Relaxed structures from a DFT study of the gas-phase abstraction Ru(EtCp)2 + OH → Ru(cyclo[C(CHCH3)CHCHCHCH])(EtCp) + H2O

They can include metastable forms and fragments. Learned potentials proposed many of the starting structures.

The reactants' complex (14 C, 19 H, 1 O and 1 Ru atoms, doublet), relaxed in ωB97X-D3(BJ):
35
pbc="F F F"
Ru 0.369 -0.271 -0.5
C -1.1 -2.449 2.232
H -1.634 -3.351 2.568
H -0.956 -1.804 3.113
H -1.744 -1.908 1.522
C 0.234 -2.814 1.584
H 0.068 -3.52 0.753
H 0.865 -3.347 2.317
C 1.009 -1.635 1.057
C 1.954 -1.67 -0.021
H 2.198 -2.548 -0.619
C 2.523 -0.367 -0.172
H 3.289 -0.078 -0.89
C 1.931 0.486 0.817
H 2.176 1.534 0.988
C 1.001 -0.296 1.572
H 0.393 0.067 2.399
C -1.117 3.012 0.546
H -1.142 4.096 0.733
H -0.243 2.589 1.065
H -2.02 2.576 1.002
C -1.044 2.717 -0.951
H -0.161 3.209 -1.387
H -1.923 3.156 -1.458
C -0.993 1.25 -1.286
C -0.267 0.652 -2.372
H 0.363 1.188 -3.082
C -0.558 -0.749 -2.401
H -0.165 -1.471 -3.115
C -1.472 -1.027 -1.337
H -1.893 -2.002 -1.093
C -1.737 0.202 -0.651
H -2.4 0.322 0.205
O 2.379 2.508 -1.709
H 1.819 1.745 -1.425
